Relaxed surfaces of NdCaNiTaO6 (P21)

Miller indices refer to the conventional cell with roughly a = 5.5 Å, b = 5.6 Å, c = 7.8 Å, beta = 90.4°. A slab's termination, or an adsorbate's site, needn't be the most stable one. Unless it was free, the lattice is the bulk crystal's, which may come from another functional.

A (011) slab (12 Ca, 12 Nd, 12 Ni, 72 O and 12 Ta atoms), relaxed in r2SCAN+U with the first 44 atoms held:
120
Lattice="10.9533 0 0 -5.4207 9.647 0 0 0 29.2232" pbc="T T F"
Ni -1.377 3.348 12.336
Ni 4.1 3.348 12.336
Ni -4.1 8.208 12.311
Ni 1.377 8.208 12.311
O -0.322 9.17 13.044
O 5.155 9.17 13.044
Ca 1.273 1.589 13.241
Ca 6.75 1.589 13.241
O 0.865 6.476 13.371
O 6.342 6.476 13.371
O 0.322 3.74 13.482
O 5.799 3.74 13.482
O -2.54 4.671 13.455
O 2.937 4.671 13.455
O 3.548 1.865 13.642
O 9.024 1.865 13.642
Nd -1.442 6.771 13.713
Nd 4.035 6.771 13.713
O -2.937 8.851 13.919
O 2.54 8.851 13.919
Ta 4.076 0.261 14.553
Ta 9.553 0.261 14.553
Ta 1.345 4.939 14.658
Ta 6.821 4.939 14.658
O 0.204 1.098 15.293
O 5.68 1.098 15.293
Ca -1.329 3.274 15.504
Ca 4.147 3.274 15.504
O -0.865 8.201 15.605
O 4.611 8.201 15.605
O -0.26 5.376 15.686
O 5.217 5.376 15.686
O -3.021 6.293 15.652
O 2.456 6.293 15.652
O 1.873 3.567 15.892
O 7.35 3.567 15.892
Nd -4.035 8.432 15.993
Nd 1.442 8.432 15.993
O 2.965 0.775 16.152
O 8.441 0.775 16.152
Ni 1.321 1.86 16.887
Ni 6.798 1.86 16.887
Ni -1.377 6.647 16.913
Ni 4.1 6.647 16.913
Ni 4.211 0.173 8.28
Ni 9.687 0.173 8.28
O -0.317 5.961 8.557
O 5.16 5.961 8.557
O 0.704 3.009 8.732
O 6.181 3.009 8.732
Ca -4.124 7.594 8.785
Ca 1.353 7.594 8.785
O 0.486 0.152 8.86
O 5.963 0.152 8.86
O 3.057 1.473 8.864
O 8.534 1.473 8.864
O -1.94 8.273 9.078
O 3.536 8.273 9.078
Nd -1.423 3.587 9.195
Nd 4.053 3.587 9.195
O -2.911 5.627 9.395
O 2.566 5.627 9.395
Ta 1.309 1.661 9.918
Ta 6.786 1.661 9.918
Ta -1.323 6.63 9.979
Ta 4.154 6.63 9.979
O 0.264 7.455 10.779
O 5.74 7.455 10.779
O -0.293 2.061 11.033
O 5.184 2.061 11.033
O 2.426 3.009 11.013
O 7.903 3.009 11.013
O -0.873 4.916 11.08
O 4.604 4.916 11.08
Ca -1.377 9.636 11.108
Ca 4.1 9.636 11.108
O 1.827 0.32 11.324
O 7.303 0.32 11.324
Nd 1.456 5.137 11.4
Nd 6.932 5.137 11.4
O -2.452 7.178 11.631
O 3.025 7.178 11.631
O -0.354 2.95 17.68
O 5.123 2.95 17.68
Ca 1.205 4.921 17.724
Ca 6.681 4.921 17.724
O 0.835 0.164 17.984
O 6.312 0.164 17.984
O 0.354 7.039 18.06
O 5.83 7.039 18.06
O -2.511 7.95 18.055
O 2.966 7.95 18.055
Nd 3.999 0.387 18.33
Nd 9.476 0.387 18.33
O -2.034 5.159 18.263
O 3.442 5.159 18.263
O 2.483 2.478 18.478
O 7.96 2.478 18.478
Ta -1.445 3.55 19.182
Ta 4.031 3.55 19.182
Ta -4.128 8.281 19.322
Ta 1.349 8.281 19.322
Ca -1.329 6.73 19.805
Ca 4.148 6.73 19.805
O 0.003 4.64 19.99
O 5.48 4.64 19.99
O -0.847 1.94 20.127
O 4.63 1.94 20.127
O -0.274 8.667 20.151
O 5.203 8.667 20.151
O -3.007 9.617 20.169
O 2.469 9.617 20.169
Nd 1.378 1.9 20.384
Nd 6.855 1.9 20.384
O -3.491 6.888 20.544
O 1.986 6.888 20.544
O 2.74 3.796 20.801
O 8.217 3.796 20.801
Ni 1.531 5.171 20.941
Ni 7.008 5.171 20.941

A (100) slab (8 Ca, 8 Nd, 8 Ni, 48 O and 8 Ta atoms), relaxed in r2SCAN+U:
80
Lattice="5.6415 0 0 0 15.6515 0 0 0 26.8921" pbc="T T F"
O 1.678 6.313 7.872
O 1.678 14.138 7.872
O 4.569 5.904 8.422
O 4.569 13.73 8.422
O 2.924 3.778 9.035
O 2.924 11.603 9.035
Ta 2.842 5.696 9.142
Ta 2.842 13.522 9.142
Nd 0.29 7.486 9.287
Nd 0.29 15.311 9.287
Ni 2.687 1.967 9.644
Ca 5.32 4.061 9.648
Ni 2.687 9.793 9.644
Ca 5.32 11.887 9.648
O 2.805 7.814 9.775
O 2.805 15.64 9.775
O 0.781 2.042 10.139
O 0.781 9.867 10.139
O 1.21 5.598 10.45
O 1.21 13.423 10.45
O 3.918 5.529 11.04
O 3.918 13.355 11.04
O 3.902 2.236 11.139
O 3.902 10.062 11.139
O 5.526 7.754 11.629
O 5.526 15.58 11.629
Ta 0.015 1.892 12.007
Ta 0.015 9.718 12.007
Ca 2.619 3.997 12.098
Ni 0.033 5.773 12.143
Nd 3.145 7.635 12.074
Ca 2.619 11.822 12.098
Ni 0.033 13.599 12.143
Nd 3.145 15.461 12.074
O 0.261 3.764 12.437
O 0.261 11.59 12.437
O 1.648 1.485 13.037
O 1.648 9.311 13.037
O 1.745 6.128 13.279
O 1.745 13.953 13.279
O 4.565 1.502 13.613
O 4.565 9.328 13.614
O 4.469 6.145 13.855
O 4.469 13.97 13.855
O 3.082 3.866 14.455
O 3.082 11.692 14.455
Ni 2.854 1.857 14.749
Ni 2.854 9.683 14.749
Ca 5.44 3.633 14.794
Nd 0.324 7.821 14.818
Ca 5.44 11.459 14.794
Nd 0.324 15.646 14.818
Ta 2.836 5.737 14.885
Ta 2.836 13.563 14.885
O 2.705 7.701 15.263
O 2.705 15.527 15.263
O 1.081 5.393 15.753
O 1.081 13.219 15.753
O 1.097 2.101 15.852
O 1.097 9.927 15.852
O 4.031 2.032 16.442
O 4.031 9.858 16.442
O 3.602 5.588 16.754
O 3.602 13.414 16.754
O 5.625 7.641 17.117
O 5.625 15.467 17.117
Ca 2.5 3.568 17.244
Ni 5.508 5.662 17.248
Ca 2.5 11.394 17.244
Ni 5.508 13.488 17.248
Nd 3.111 0.144 17.606
Nd 3.111 7.97 17.606
Ta 0.022 1.934 17.75
Ta 0.022 9.76 17.75
O 0.103 3.852 17.857
O 0.103 11.678 17.857
O 1.748 1.726 18.47
O 1.748 9.551 18.47
O 4.498 1.317 19.02
O 4.498 9.143 19.02

A (11-2) slab (16 Ca, 16 Nd, 16 Ni, 96 O and 16 Ta atoms), relaxed in r2SCAN+U with the first 64 atoms held:
160
Lattice="11.0657 0 0 -0.3867 15.7204 0 0 0 27.0579" pbc="T T F"
O 2.019 2.998 11.624
O 1.825 10.859 11.624
Ca 10.437 2.901 11.953
Ca 10.243 10.761 11.953
Ta 1.963 1.097 12.075
O 6.976 2.991 12.07
Ni 1.902 5.022 12.136
Ca 10.304 6.736 12.052
O 7.963 7.058 12.118
Ta 1.77 8.957 12.075
O 6.782 10.852 12.07
Ni 1.709 12.882 12.136
Ca 10.111 14.596 12.052
O 7.769 14.919 12.118
Ta 7.612 1.085 12.213
Ni 7.472 5.031 12.16
Ta 7.419 8.945 12.213
Ni 7.279 12.892 12.16
Nd 4.614 3.323 12.253
Nd 4.457 7.15 12.336
Nd 4.421 11.183 12.253
Nd 4.263 15.01 12.336
O 1.911 7.039 12.669
O 1.718 14.899 12.669
O 3.686 1.37 13.175
O 3.493 9.23 13.175
O 9.066 1.632 13.339
O 0.23 4.628 13.32
O 5.749 5.385 13.283
O 8.873 9.493 13.339
O 0.037 12.488 13.32
O 5.556 13.245 13.283
O 6.445 0.721 13.738
O 6.252 8.581 13.738
O 0.97 1.446 13.793
O 3.161 4.587 13.751
O 0.776 9.306 13.793
O 2.967 12.447 13.751
O 8.495 4.81 13.925
O 8.301 12.67 13.925
O 10.208 6.977 14.404
O 10.015 14.837 14.404
Ca 7.56 6.88 14.733
Ca 7.367 14.74 14.733
Ca 7.621 2.854 14.832
Ca 7.428 10.714 14.832
Ni 4.789 1.15 14.94
Ni 10.285 1.14 14.915
O 5.28 3.176 14.897
Ta 10.152 5.076 14.855
O 4.099 6.97 14.85
Ni 4.596 9.01 14.94
Ni 10.092 9 14.915
O 5.087 11.037 14.897
Ta 9.959 12.936 14.855
O 3.906 14.83 14.85
Ta 4.736 5.064 14.993
Nd 1.738 7.301 15.032
Ta 4.543 12.924 14.993
Nd 1.545 15.161 15.032
Nd 1.774 3.268 15.116
Nd 1.58 11.128 15.116
O 10.294 3.157 15.449
O 10.101 11.017 15.449
O 5.944 4.624 7.905
O 5.751 12.485 7.905
O 8.797 4.506 8.245
O 8.603 12.366 8.245
O 6.582 1.168 8.433
O 2.942 4.833 8.384
O 6.388 9.028 8.433
O 2.749 12.694 8.385
O 4.614 6.954 9.048
O 4.421 14.814 9.048
Ta 4.685 5.03 9.151
Ta 4.491 12.89 9.151
Nd 7.198 3.147 9.314
O 9.759 6.911 9.337
Nd 7.004 11.007 9.314
O 9.565 14.771 9.337
O 10.847 3.013 9.439
Ca 2.129 3.109 9.435
Nd 7.223 7.175 9.371
O 10.653 10.873 9.439
Ca 1.936 10.969 9.435
Nd 7.03 15.035 9.371
Ni 4.892 1.045 9.464
Ta 10.091 4.909 9.482
Ca 2.252 6.665 9.483
Ni 4.699 8.905 9.464
Ta 9.898 12.769 9.482
Ca 2.059 14.525 9.483
Ni 10.278 1.04 9.597
Ni 10.084 8.9 9.597
O 4.652 3.058 9.843
O 4.459 10.918 9.843
O 3.022 0.774 10.45
O 8.606 1.406 10.479
O 6.317 5.253 10.47
O 0.716 5.396 10.45
O 2.828 8.634 10.45
O 8.413 9.266 10.479
O 6.123 13.114 10.47
O 0.523 13.257 10.45
O 6.031 0.597 11.049
O 9.144 4.635 11.041
O 5.837 8.457 11.049
O 8.951 12.495 11.041
O 3.588 5.344 11.071
O 3.395 13.204 11.071
O 0.289 0.803 11.179
O 0.095 8.663 11.179
O 0.819 5.313 15.902
O 0.625 13.173 15.902
O 8.577 0.863 15.976
O 3.099 1.477 16.016
O 8.383 8.723 15.976
O 2.905 9.337 16.016
O 6.173 5.663 16.139
O 5.979 13.523 16.139
O 0.436 0.688 16.541
O 0.243 8.548 16.541
O 3.633 4.756 16.601
O 9.214 5.396 16.626
O 3.439 12.616 16.601
O 9.02 13.256 16.626
O 5.895 0.949 16.729
O 5.702 8.809 16.729
Ca 4.783 2.824 17.313
Ca 4.59 10.684 17.313
O 7.329 3.14 17.412
Ni 7.483 5.168 17.443
Ca 4.49 7.115 17.442
O 7.136 11 17.412
Ni 7.29 13.028 17.443
Ca 4.296 14.975 17.442
O 2.267 7.078 17.517
O 2.073 14.938 17.517
Ta 7.673 1.079 17.56
O 1.57 3.075 17.566
Ta 7.479 8.94 17.56
O 1.377 10.936 17.566
Ni 1.762 5.145 17.653
Ni 1.569 13.005 17.653
Nd 10.345 3.327 17.848
Nd 10.152 11.187 17.848
Ta 2.098 1.149 17.924
Ta 1.904 9.009 17.924
O 7.498 7.092 18.137
O 7.305 14.952 18.137
Nd 10.251 7.21 18.158
Nd 10.058 15.071 18.158
O 3.791 1.345 18.68
O 9.125 1.498 18.696
O 3.598 9.205 18.68
O 8.931 9.359 18.696
O 0.094 5.231 18.753
O -0.1 13.091 18.753
O 0.836 0.822 19.223
O 0.643 8.682 19.223

A (001) slab (8 Ca, 8 Nd, 8 Ni, 48 O and 8 Ta atoms), relaxed in r2SCAN+U with the first 28 atoms held:
80
Lattice="5.6415 0 0 0 10.9533 0 0 0 29.6214" pbc="T T F"
O 1.599 3.077 13.234
O 1.599 8.553 13.234
O 4.509 2.596 13.265
O 4.509 8.073 13.265
Ni 2.829 1.433 13.684
Ni 2.829 6.91 13.684
Ta 0 4.188 13.751
Ta 0 9.665 13.751
O 1.09 0.316 13.998
O 3.987 5.211 14.036
O 1.09 5.792 13.998
O 3.987 10.687 14.036
Ca 5.354 1.385 15.597
O 0.2 3.66 15.586
Ca 2.534 4.259 15.64
Ca 5.354 6.862 15.597
O 0.2 9.136 15.586
Ca 2.534 9.736 15.64
O 3.02 1.985 15.651
O 3.02 7.462 15.651
O 1.166 0.434 17.2
O 3.911 5.329 17.238
O 1.166 5.91 17.2
O 3.911 10.806 17.238
Ta 2.821 1.456 17.485
Ta 2.821 6.933 17.485
Ni 0.008 4.212 17.553
Ni 0.008 9.688 17.553
O 0.225 3.758 7.704
O 0.225 9.235 7.704
O 3.041 1.87 7.819
O 3.041 7.346 7.819
Ca 5.391 1.679 7.982
Ca 2.361 4.064 7.995
Ca 5.391 7.156 7.982
Ca 2.361 9.54 7.995
O 1.112 0.432 9.41
O 1.112 5.908 9.41
O 3.824 5.197 9.461
O 3.824 10.674 9.461
Ta 2.818 1.356 9.65
Ta 2.818 6.833 9.65
Ni 5.613 4.188 9.664
Ni 5.613 9.664 9.664
O 4.456 2.457 10.13
O 1.715 3.008 10.101
O 4.456 7.934 10.13
O 1.715 8.485 10.101
O 2.68 0.932 11.669
Nd 0.316 1.493 11.722
Nd 3.136 4.083 11.699
O 5.492 4.66 11.749
O 2.68 6.409 11.669
Nd 0.316 6.97 11.722
Nd 3.136 9.56 11.699
O 5.492 10.137 11.749
O 4.401 2.597 18.028
O 1.666 3.04 18.01
O 4.401 8.074 18.028
O 1.666 8.517 18.01
O 2.701 0.976 19.466
O 2.701 6.453 19.466
Nd 0.28 1.607 19.587
Nd 3.069 4.127 19.62
O 5.573 4.711 19.557
Nd 0.28 7.084 19.587
Nd 3.07 9.604 19.62
O 5.573 10.188 19.557
O 4.465 2.744 21.102
O 1.537 3.01 21.106
O 4.465 8.221 21.102
O 1.537 8.487 21.106
Ni 2.9 1.429 21.427
Ta 0.056 4.364 21.419
Ni 2.9 6.906 21.427
Ta 0.056 9.841 21.42
O 1.278 0.259 21.712
O 4.131 5.355 21.73
O 1.278 5.736 21.712
O 4.13 10.832 21.73

A (102) slab (16 Ca, 16 Nd, 16 Ni, 96 O and 16 Ta atoms), relaxed in r2SCAN+U:
160
Lattice="5.6415 0 0 0 27.0143 0 0 0 29.7552" pbc="T T F"
Ni 2.632 11.071 8.313
Ni 2.632 24.578 8.313
O 0.894 10.601 8.633
O 0.894 24.108 8.633
O 3.046 12.773 8.982
O 3.046 26.28 8.982
O 4.01 10.154 9.148
O 4.01 23.661 9.148
O 1.478 7.95 9.392
O 1.478 21.457 9.392
Nd 0.472 5.766 9.478
Nd 0.472 19.273 9.478
O 2.637 5.188 9.595
Ta 5.604 9.093 9.59
Ca 5.321 12.371 9.56
O 2.637 18.695 9.595
Ta 5.604 22.6 9.59
Ca 5.321 25.878 9.56
O 4.568 7.514 9.943
O 4.568 21.021 9.943
O 1.715 1.57 10.356
O 1.715 15.077 10.356
O 4.432 1.107 10.551
O 4.432 14.614 10.551
O 5.444 3.97 10.67
O 5.444 17.477 10.67
Ta 2.823 0.077 10.753
Ta 2.824 13.584 10.753
Nd 3.122 3.398 10.883
Ni 2.889 6.828 10.854
Nd 3.122 16.905 10.883
Ni 2.889 20.335 10.854
Ca 2.571 10.305 11.13
Ca 2.571 23.812 11.13
O 1.213 12.448 11.218
O 1.213 25.956 11.218
O 0.24 9.684 11.311
O 0.24 23.191 11.311
O 3.953 12.068 11.583
O 3.953 25.575 11.583
O 1.067 6.151 11.773
O 1.067 19.658 11.773
O 3.986 5.7 12.241
O 3.986 19.207 12.241
Nd 0.316 1.316 12.337
O 3.031 8.393 12.257
Nd 0.316 14.824 12.337
O 3.031 21.9 12.257
Ta 5.621 4.649 12.548
Ni 0.021 11.366 12.536
Ta 5.621 18.156 12.548
Ni 0.021 24.873 12.536
O 2.674 0.78 12.718
O 1.63 3.502 12.744
Ca 5.323 7.824 12.665
O 2.674 14.287 12.718
O 1.63 17.01 12.744
Ca 5.323 21.331 12.665
O 4.525 3.089 13.081
O 4.525 16.597 13.081
O 1.718 10.627 13.505
O 1.718 24.135 13.505
O 4.431 10.259 13.821
O 5.519 12.978 13.797
O 4.431 23.766 13.821
O 5.519 26.485 13.797
Ni 2.836 2.388 14.056
Ca 2.538 5.794 14.066
Ta 2.838 9.039 14.082
Nd 3.135 12.464 14.069
Ni 2.836 15.895 14.056
Ca 2.538 19.301 14.066
Ta 2.838 22.547 14.082
Nd 3.135 25.971 14.069
O 0.214 5.333 14.347
O 0.214 18.84 14.347
O 1.179 8.063 14.429
O 1.179 21.57 14.429
O 3.936 7.589 14.771
O 3.936 21.097 14.771
O 1.115 1.685 14.985
O 1.115 15.192 14.985
O 3.999 1.212 15.326
O 3.999 14.719 15.326
O 3.035 3.941 15.408
O 3.035 17.449 15.408
Ta 0.017 0.235 15.673
Ca 5.359 3.48 15.689
Ni 0.016 6.886 15.699
Nd 0.314 10.318 15.687
Ta 0.017 13.742 15.673
Ca 5.359 16.987 15.689
Ni 0.016 20.393 15.699
Nd 0.314 23.825 15.686
O 1.611 12.522 15.934
O 1.611 26.03 15.934
O 2.699 9.803 15.958
O 2.699 23.311 15.958
O 4.539 12.154 16.25
O 4.539 25.661 16.25
O 1.704 6.185 16.675
O 1.704 19.692 16.675
O 4.451 5.772 17.012
O 5.495 8.495 17.038
O 4.451 19.279 17.012
O 5.495 22.002 17.038
Ca 2.502 1.451 17.09
Ca 2.502 14.958 17.09
Ta 2.8 4.626 17.207
Ni 2.841 11.416 17.22
Ta 2.801 18.133 17.207
Ni 2.841 24.923 17.22
Nd 3.136 7.958 17.419
Nd 3.136 21.465 17.419
O 0.21 0.881 17.498
O 1.165 3.575 17.514
O 0.21 14.388 17.498
O 1.165 17.082 17.514
O 3.888 3.123 17.982
O 3.888 16.63 17.982
O 1.132 10.714 18.172
O 1.132 24.221 18.172
O 3.061 13.097 18.444
O 3.061 26.604 18.444
O 4.034 10.333 18.537
O 4.034 23.84 18.537
Ca 5.392 12.477 18.625
Ca 5.392 25.984 18.625
Ni 0.068 2.446 18.901
Nd 0.301 5.876 18.872
Ni 0.068 15.954 18.901
Nd 0.301 19.383 18.872
Ta 0.003 9.198 19.003
Ta 0.003 22.705 19.003
O 2.623 5.305 19.085
O 2.623 18.812 19.085
O 1.612 8.167 19.205
O 1.612 21.674 19.205
O 4.536 7.705 19.399
O 4.536 21.212 19.399
O 1.747 1.761 19.812
O 1.747 15.268 19.812
Ta 2.783 0.181 20.165
O 5.458 4.087 20.16
Ca 2.501 10.411 20.195
Ta 2.783 13.689 20.165
O 5.458 17.594 20.16
Ca 2.501 23.918 20.195
Nd 3.293 3.508 20.277
Nd 3.293 17.016 20.277
O 4.298 1.324 20.363
O 4.298 14.831 20.363
O 1.19 12.627 20.607
O 1.19 26.135 20.607
O 0.225 10.009 20.773
O 0.225 23.516 20.773
O 3.715 12.181 21.123
O 3.715 25.688 21.123
Ni 5.453 11.71 21.442
Ni 5.453 25.218 21.442

A (101) slab (8 Ca, 8 Nd, 8 Ni, 48 O and 8 Ta atoms), relaxed in r2SCAN+U:
80
Lattice="5.6415 0 0 0 9.5838 0 0 0 33.372" pbc="T T F"
Ni 2.696 5.865 8.198
O 5.376 2.9 8.427
O 3.177 7.629 8.363
O 1.011 5.415 8.732
O 1.71 0.548 9.01
Nd 3.224 2.307 9.028
Ca 5.307 7.2 9.249
O 3.9 5.001 9.343
O 4.398 0.272 9.409
Ta 0.036 4.093 9.836
Ta 2.812 8.828 9.857
O 1.629 3.169 10.555
O 1.21 7.977 10.656
Nd 0.329 0.933 11.023
O 4.522 2.864 11.001
O 3.905 7.661 11.111
Ca 2.523 5.753 11.218
O 0.164 5.407 11.372
O 2.686 0.589 11.489
Ni 2.842 2.51 12.244
Ni 0.005 7.262 12.214
O 5.509 9.208 12.948
O 3.027 4.393 12.97
O 1.071 2.138 13.287
Ca 5.397 4.109 13.258
Nd 3.13 8.835 13.345
O 1.706 6.902 13.381
O 3.981 1.802 13.81
O 4.432 6.642 13.8
Ta 5.64 1.003 14.474
Ta 2.835 5.604 14.467
O 1.155 4.798 15.078
O 1.614 9.524 15.071
Ca 2.538 2.552 15.523
Nd 0.318 7.373 15.487
O 4.514 9.261 15.496
O 3.895 4.485 15.638
O 0.21 2.178 15.978
O 2.684 6.976 15.964
Ni 0.015 4.098 16.678
Ni 2.836 8.943 16.694
O 3.031 1.28 17.394
O 5.505 6.065 17.409
O 1.075 8.557 17.735
Ca 5.359 0.906 17.848
O 1.693 3.78 17.877
Nd 3.139 5.669 17.885
O 4.435 3.517 18.301
O 3.976 8.243 18.294
Ta 2.819 2.455 18.898
Ta 0.015 7.438 18.906
O 1.16 1.656 19.562
O 1.611 6.399 19.572
Nd 0.31 4.207 20.026
O 4.527 6.14 19.992
O 3.891 1.32 20.085
Ca 2.577 8.932 20.114
O 2.688 3.834 20.424
O 0.206 8.648 20.402
Ni 0.021 0.948 21.129
Ni 2.826 5.779 21.159
O 5.507 2.869 21.883
O 2.985 7.635 22.001
Ca 5.343 7.288 22.154
Nd 3.15 2.525 22.349
O 1.085 5.381 22.261
O 1.702 0.594 22.371
O 4.03 5.064 22.717
O 4.45 0.289 22.817
Ta 5.633 4.213 23.515
Ta 2.857 8.948 23.536
O 1.577 3.185 23.963
O 1.079 8.04 24.029
Ca 2.486 5.843 24.123
Nd 0.404 1.151 24.345
O 4.532 2.91 24.362
O 3.832 7.627 24.64
O 2.554 0.556 24.946
O 0.357 5.412 25.01
Ni 5.517 7.176 25.174

A (010) slab (8 Ca, 8 Nd, 8 Ni, 48 O and 8 Ta atoms), relaxed in r2SCAN+U with the first 32 atoms held:
80
Lattice="9.5196 0 0 -3.2825 9.0041 0 0 0 27.2358" pbc="T T F"
Ca 7.078 3.309 11.948
Ca 0.677 7.811 11.948
O 2.588 3.817 12.091
O 5.707 8.319 12.091
Ta 7.072 0.06 12.236
Ni 3.961 2.244 12.243
Ta 0.671 4.562 12.236
Ni -2.44 6.746 12.243
O 5.263 0.67 12.435
O -1.138 5.172 12.435
Nd 0.815 1.189 12.541
Nd 3.934 5.691 12.541
O 7.783 1.519 13.326
O 1.382 6.021 13.326
O 5.218 3.44 13.402
O -1.184 7.942 13.402
O 0.464 3.353 13.834
O 3.582 7.855 13.834
O 2.954 1.526 13.924
O 6.073 6.028 13.924
Ca 5.56 1.193 14.769
Ca -0.841 5.695 14.769
O 0.53 0.685 14.912
O 3.649 5.187 14.912
Ni 8.677 2.258 15.064
Ta 5.566 4.442 15.057
Ni 2.276 6.76 15.064
Ta -0.835 8.944 15.057
O 7.375 3.832 15.256
O 0.974 8.334 15.256
Nd 2.303 3.313 15.362
Nd 5.422 7.815 15.362
O 5.331 3.207 7.916
O -1.07 7.709 7.916
O 3.125 1.487 8.447
O 6.243 5.989 8.447
Ca 5.309 1.29 9.136
Ca -1.092 5.792 9.136
Ta 5.528 4.42 9.233
Ta -0.873 8.922 9.233
O 0.491 0.731 9.318
O 3.609 5.233 9.318
Ni 8.654 2.15 9.679
O 7.43 3.732 9.653
Ni 2.252 6.652 9.679
O 1.029 8.234 9.653
Nd 2.474 3.197 9.789
Nd 5.592 7.699 9.789
O 7.349 0.95 10.487
O 0.948 5.452 10.487
O 4.799 3.007 10.558
O -1.602 7.509 10.558
O 2.667 1.128 11.115
O 0.171 2.955 11.123
O 5.786 5.63 11.115
O 3.29 7.457 11.123
O 7.458 0.997 16.219
O 4.911 2.939 16.158
O 1.057 5.499 16.219
O -1.49 7.441 16.158
O 0.137 2.984 16.743
O 3.256 7.486 16.743
O 2.601 1.048 16.772
O 5.719 5.55 16.772
Ca 7.277 3.204 17.447
Ca 0.876 7.706 17.447
Ni 3.966 2.138 17.65
Ni 7.084 6.64 17.65
O 2.733 3.72 17.723
O 5.851 8.222 17.723
Ta 7.038 0.062 18.062
O 5.211 0.703 18.091
Ta 0.637 4.564 18.062
O -1.191 5.205 18.091
Nd 0.626 1.32 18.189
Nd 3.744 5.822 18.189
O 7.906 1.539 18.832
O 1.505 6.041 18.832
O 0.616 3.261 19.375
O 3.735 7.763 19.375

A (112) slab (16 Ca, 16 Nd, 16 Ni, 96 O and 16 Ta atoms), relaxed in r2SCAN+U with the first 64 atoms held:
160
Lattice="11.121 0 0 0.2745 15.7228 0 0 0 26.8807" pbc="T T F"
O 4.985 5.295 11.501
O 5.122 13.156 11.501
Ca 7.628 1.053 11.934
Ca 7.599 5.08 11.896
Ca 7.765 8.915 11.934
Ca 7.736 12.941 11.896
O 9.984 1.255 12.014
Ni 4.995 3.28 12.041
O 11.099 5.278 12.017
Ta 5.116 7.192 11.998
O 10.121 9.116 12.014
Ni 5.132 11.141 12.041
O 11.237 13.139 12.017
Ta 5.253 15.054 11.998
Ni 10.531 3.271 12.078
Ta 10.539 7.21 12.114
Ni 10.668 11.133 12.078
Ta 10.677 15.071 12.114
Nd 2.36 1.47 12.237
Nd 2.347 5.503 12.174
Nd 2.497 9.331 12.237
Nd 2.484 13.364 12.174
O 4.872 1.254 12.588
O 5.009 9.116 12.588
O 3.239 3.558 13.146
O 1.147 7.552 13.091
O 3.376 11.419 13.146
O 1.284 15.414 13.091
O 6.64 6.83 13.167
O 6.777 14.692 13.167
O 8.969 3.821 13.291
O 9.107 11.682 13.291
O 3.873 6.776 13.59
O 4.011 14.638 13.59
O 6.131 3.656 13.75
O 6.269 11.517 13.75
O 0.595 2.898 13.754
O 9.613 7.001 13.782
O 0.732 10.76 13.754
O 9.75 14.862 13.782
O 7.71 1.432 14.266
O 7.847 9.293 14.266
Ca 10.323 1.217 14.662
Ca 10.49 5.052 14.7
Ca 10.461 9.079 14.662
Ca 10.627 12.913 14.7
O 2.703 1.415 14.783
Ta 7.84 3.33 14.763
O 1.725 5.254 14.779
Ni 2.272 7.27 14.844
Ni 7.857 7.278 14.806
O 2.84 9.276 14.783
Ta 7.978 11.191 14.763
O 1.862 13.115 14.779
Ni 2.409 15.131 14.844
Ni 7.994 15.14 14.806
Nd 5.071 1.64 14.939
Ta 2.143 3.347 14.88
Nd 5.208 9.501 14.939
Ta 2.28 11.208 14.88
Nd 5.222 5.468 15.003
Nd 5.359 13.33 15.003
O 7.734 5.253 15.353
O 7.871 13.114 15.353
O 3.54 3.486 7.838
O 3.677 11.348 7.838
O 6.227 2.829 8.238
O 6.365 10.69 8.238
O 0.498 3.433 8.327
O 0.635 11.294 8.327
O 4.174 6.993 8.364
O 4.311 14.855 8.363
Ca 4.621 1.19 8.776
Ca 4.759 9.051 8.776
O 2.033 1.252 8.931
Ca 4.923 5.041 8.862
O 2.17 9.114 8.931
Ca 5.061 12.902 8.862
Ta 2.322 3.176 9.129
Ta 2.459 11.037 9.129
O 8.307 1.245 9.303
O 7.452 5.134 9.27
Ni 2.53 7.175 9.328
O 8.444 9.107 9.303
O 7.589 12.995 9.269
Ni 2.667 15.037 9.328
Ta 7.576 3.129 9.412
Ta 7.713 10.99 9.412
Nd 10.727 1.575 9.504
Ni 7.761 7.125 9.524
Nd 10.864 9.437 9.504
Ni 7.899 14.987 9.524
Nd 10.893 5.152 9.605
Nd 11.03 13.014 9.605
O 2.133 5.131 9.786
O 2.27 12.992 9.786
O 9.432 3.513 10.248
O 9.569 11.375 10.248
O 0.425 7.346 10.301
O 0.563 15.207 10.301
O 3.717 2.774 10.485
O 6.228 7.754 10.515
O 3.854 10.635 10.485
O 6.365 15.615 10.515
O 0.964 2.846 10.929
O 1.101 10.708 10.929
O 8.96 6.756 11.014
O 9.097 14.618 11.014
O 6.758 2.997 11.062
O 3.346 7.457 11.122
O 6.895 10.858 11.062
O 3.483 15.319 11.122
O 9.432 3.044 15.819
O 9.569 10.906 15.819
O 3.924 3.678 15.854
O 6.11 7.561 15.941
O 4.062 11.539 15.854
O 6.247 15.422 15.941
O 0.708 7.743 15.976
O 0.846 15.604 15.976
O 6.637 2.791 16.418
O 9.002 7.742 16.425
O 6.774 10.653 16.418
O 9.139 15.604 16.425
O 1.331 3.227 16.639
O 3.488 6.928 16.597
O 1.468 11.088 16.639
O 3.625 14.79 16.597
O 10.587 5.441 17.098
O 10.724 13.303 17.099
Ca 1.866 5.451 17.2
Ca 2.003 13.313 17.2
Ca 2.018 1.089 17.311
Ca 2.156 8.95 17.311
Ni 5.083 3.416 17.407
Ni 5.22 11.278 17.407
Ni 10.456 3.418 17.478
Ni 10.593 11.279 17.478
O 4.412 1.419 17.57
O 5.5 5.382 17.591
Ta 5.184 7.422 17.555
O 4.549 9.281 17.57
O 5.637 13.244 17.591
Ta 5.321 15.283 17.555
Ta 10.733 7.408 17.689
Ta 10.87 15.269 17.689
Nd 8.089 5.604 17.797
Nd 8.227 13.466 17.797
O 10.584 1.485 17.936
O 10.721 9.346 17.936
Nd 8.157 1.481 17.997
Nd 8.295 9.343 17.997
O 8.745 3.616 18.534
O 1.273 7.138 18.538
O 8.883 11.477 18.534
O 1.41 14.999 18.538
O 6.597 7.676 18.716
O 6.734 15.537 18.716
O 9.333 7.191 18.951
O 9.471 15.053 18.951
